Relaxed structures: Im-3m Nb(111) on Pn-3m SiC2N4(111)

4 cells of Nb(111) on 1 of SiC2N4(111), with [1-10] along [10-1]; the film is strained by +0.8% and +0.8% in the plane and −1.2% along its normal. The learned potential PET-MAD placed the film on the substrate, for up to three pairs of terminations. DFT then relaxed up to 6 Å on each side of the interface, with the rest of the substrate held and the rest of the film rigid, and the same atoms of each slab alone.

The interface (20 C, 40 N, 52 Nb and 10 Si atoms), relaxed in r2SCAN+rVV10:
122
Lattice="9.3895 0 0 -4.6948 8.1316 0 0 0 43.2" pbc="T T F"
N 8.793 0.703 7.223
C 9.077 0.356 8.318
N 6.001 3.001 8.539
C 7.084 3.463 8.522
N -1.151 3.871 8.458
N 3.278 3.529 8.741
C 2.34 4.25 8.72
N 1.425 5.08 8.674
Si -0.212 5.194 8.694
N -0.926 6.671 8.695
C -0.659 7.87 8.796
N 4.189 0.91 8.851
Si 4.546 2.525 9.291
N -4.589 8.114 9.457
N 4.724 2.707 10.908
Si 0.005 -0.001 11.091
N -0.004 1.574 11.728
N -3.327 7.349 11.733
N 3.327 7.348 11.723
C 0 2.711 12.105
C 4.695 2.711 12.105
C -2.347 6.776 12.105
C 2.347 6.776 12.105
N 0 3.844 12.506
N -1.366 6.21 12.506
N 1.366 6.21 12.506
Si 0 5.421 13.063
N 4.695 2.711 13.307
N 0 5.421 14.736
Si 4.695 2.711 14.98
N 3.329 1.922 15.538
N 6.061 1.922 15.538
N 4.695 4.288 15.538
C 2.347 1.355 15.938
C 7.042 1.355 15.938
C 0 5.421 15.938
C 4.695 5.421 15.938
N 1.366 0.789 16.339
N 8.024 0.789 16.339
N 4.695 6.554 16.339
Si 0 0 16.897
N 0 5.421 17.14
N 0 0 18.57
Si 0 5.421 18.813
N -1.366 4.632 19.371
N 1.366 4.632 19.371
N 0 6.998 19.371
C 0 0 19.772
C 4.695 0 19.772
C -2.347 4.066 19.772
C 2.347 4.066 19.772
N 3.321 3.445 20.112
N 6.082 3.457 20.175
N 4.709 1.099 20.275
Si 4.687 2.719 20.786
N 0.09 0.122 20.985
N 3.091 6.165 21.347
Si 4.472 6.949 22
C 2.57 5.344 22.073
N 5.82 5.857 22.065
N 4.548 2.903 22.518
N 2.046 4.506 22.79
C -2.999 5.729 23.14
C 5.369 2.583 23.489
N 6.573 2.036 23.622
N 4.189 7.322 23.624
Si 0.939 4.918 24.163
N -2.398 5.538 24.208
C 8.368 0.283 24.343
Nb 3.523 3.613 24.369
N -0.204 1.419 24.485
Nb -1.17 3.406 24.557
Nb 1.531 8.078 24.562
Nb -3.399 7.779 24.799
Nb 3.632 6.319 25.542
Nb -0.843 6.406 25.482
Nb 1.353 2.422 25.587
Nb 5.902 2.375 25.662
Nb 5.985 5.072 26.294
Nb 3.654 0.992 26.365
Nb 8.407 0.958 26.508
Nb 1.387 5.067 26.598
Nb -1.062 3.721 27.379
Nb 3.644 3.707 27.386
Nb -3.307 7.738 27.421
Nb 1.333 7.792 27.404
Nb 1.332 2.329 28.397
Nb 5.997 2.357 28.45
Nb -0.999 6.425 28.352
Nb 3.715 6.394 28.398
Nb 3.658 0.985 29.34
Nb 6.005 5.038 29.317
Nb 8.369 0.974 29.367
Nb 1.321 5.035 29.356
Nb -1.013 3.665 30.24
Nb 3.681 3.665 30.24
Nb -3.361 7.731 30.24
Nb 1.334 7.731 30.24
Nb 1.333 2.31 31.177
Nb 6.027 2.31 31.177
Nb -1.015 6.376 31.177
Nb 3.68 6.376 31.177
Nb 3.678 0.955 32.123
Nb 8.373 0.955 32.123
Nb 1.331 5.021 32.123
Nb 6.026 5.021 32.123
Nb -1.016 3.666 33.027
Nb 3.679 3.666 33.027
Nb -3.363 7.732 33.027
Nb 1.332 7.732 33.027
Nb 1.337 2.311 34.081
Nb 6.032 2.311 34.081
Nb -1.011 6.376 34.081
Nb 3.684 6.376 34.081
Nb 3.683 0.955 34.877
Nb 8.378 0.955 34.877
Nb 1.336 5.021 34.877
Nb 6.03 5.021 34.877
Nb -1.015 3.667 35.56
Nb 3.68 3.667 35.56
Nb -3.362 7.732 35.56
Nb 1.332 7.732 35.56

The slab of Pn-3m SiC2N4(111) alone (20 C, 40 N and 10 Si atoms), relaxed in r2SCAN+rVV10:
70
Lattice="9.3895 0 0 -4.6948 8.1316 0 0 0 30.24" pbc="T T F"
N 8.793 0.703 6.935
C 9.077 0.356 8.03
C 7.084 3.463 8.234
N -1.151 3.871 8.17
N 6.001 3.001 8.251
C 2.34 4.25 8.432
N 1.425 5.08 8.386
Si -0.212 5.194 8.406
N -0.926 6.671 8.408
N 3.278 3.529 8.453
C -0.659 7.87 8.508
N 4.189 0.91 8.564
Si 4.546 2.525 9.003
N -4.589 8.114 9.169
N 4.724 2.707 10.62
Si 0.005 -0.001 10.803
N -0.004 1.574 11.44
N -3.327 7.349 11.445
N 3.327 7.348 11.435
C 0 2.711 11.817
C 4.695 2.711 11.817
C -2.347 6.776 11.817
C 2.347 6.776 11.817
N 0 3.844 12.218
N -1.366 6.21 12.218
N 1.366 6.21 12.218
Si 0 5.421 12.776
N 4.695 2.711 13.019
N 0 5.421 14.449
Si 4.695 2.711 14.692
N 3.329 1.922 15.25
N 6.061 1.922 15.25
N 4.695 4.288 15.25
C 2.347 1.355 15.65
C 7.042 1.355 15.65
C 0 5.421 15.65
C 4.695 5.421 15.65
N 1.366 0.789 16.051
N 8.024 0.789 16.051
N 4.695 6.554 16.051
Si 0 0 16.609
N 0 5.421 16.852
N 0 0 18.282
Si 0 5.421 18.525
N -1.366 4.632 19.083
N 1.366 4.632 19.083
N 0 6.998 19.083
C 0 0 19.484
C 4.695 0 19.484
C -2.347 4.066 19.484
C 2.347 4.066 19.484
N 4.651 1.173 19.726
N 6.026 3.529 19.823
N 3.307 3.537 19.978
Si 4.699 2.689 20.497
N 9.335 0.038 20.688
N 4.804 2.52 22.148
Si -4.451 7.938 22.294
C 5.685 1.656 22.532
N -0.671 6.372 22.462
C -1.802 6.835 22.475
N -2.867 7.349 22.504
Si 0.357 5.147 22.694
N 1.948 5.403 22.846
N 6.482 0.855 22.886
N -0.243 3.644 22.899
C 2.912 6.154 22.881
C 0 2.448 22.992
N 3.934 6.755 22.969
N 0.206 1.285 23.13

The strained slab of Im-3m Nb(111) alone (52 Nb atoms), relaxed in r2SCAN+rVV10:
52
Lattice="9.3895 0 0 -4.6948 8.1316 0 0 0 24" pbc="T T F"
Nb -1.262 3.611 6.712
Nb 3.433 3.609 6.712
Nb -3.605 7.676 6.712
Nb 1.093 7.677 6.712
Nb 1.099 2.246 7.399
Nb 5.793 2.246 7.399
Nb -1.248 6.312 7.398
Nb 3.446 6.311 7.399
Nb 3.434 0.897 8.182
Nb 8.129 0.897 8.182
Nb 1.086 4.963 8.182
Nb 5.78 4.963 8.182
Nb -1.257 3.605 9.246
Nb 3.438 3.604 9.246
Nb -3.604 7.67 9.246
Nb 1.092 7.671 9.246
Nb 1.094 2.246 10.132
Nb 5.789 2.246 10.132
Nb -1.253 6.312 10.132
Nb 3.442 6.312 10.132
Nb 3.437 0.894 11.073
Nb 8.132 0.894 11.073
Nb 1.09 4.96 11.073
Nb 5.784 4.96 11.073
Nb -1.24 3.594 12.001
Nb 3.455 3.594 12.001
Nb -3.587 7.66 12.001
Nb 1.108 7.66 12.001
Nb 1.106 2.239 12.937
Nb 5.801 2.239 12.937
Nb -1.241 6.305 12.937
Nb 3.454 6.305 12.937
Nb 3.452 0.884 13.883
Nb 8.147 0.884 13.883
Nb 1.105 4.95 13.883
Nb 5.799 4.95 13.883
Nb -1.242 3.595 14.788
Nb 3.453 3.595 14.788
Nb -3.589 7.661 14.788
Nb 1.105 7.661 14.788
Nb 1.111 2.239 15.842
Nb 5.805 2.239 15.842
Nb -1.237 6.305 15.842
Nb 3.458 6.305 15.842
Nb 3.457 0.884 16.638
Nb 8.151 0.884 16.638
Nb 1.109 4.95 16.638
Nb 5.804 4.95 16.638
Nb -1.241 3.596 17.321
Nb 3.453 3.596 17.321
Nb -3.589 7.661 17.321
Nb 1.106 7.661 17.321
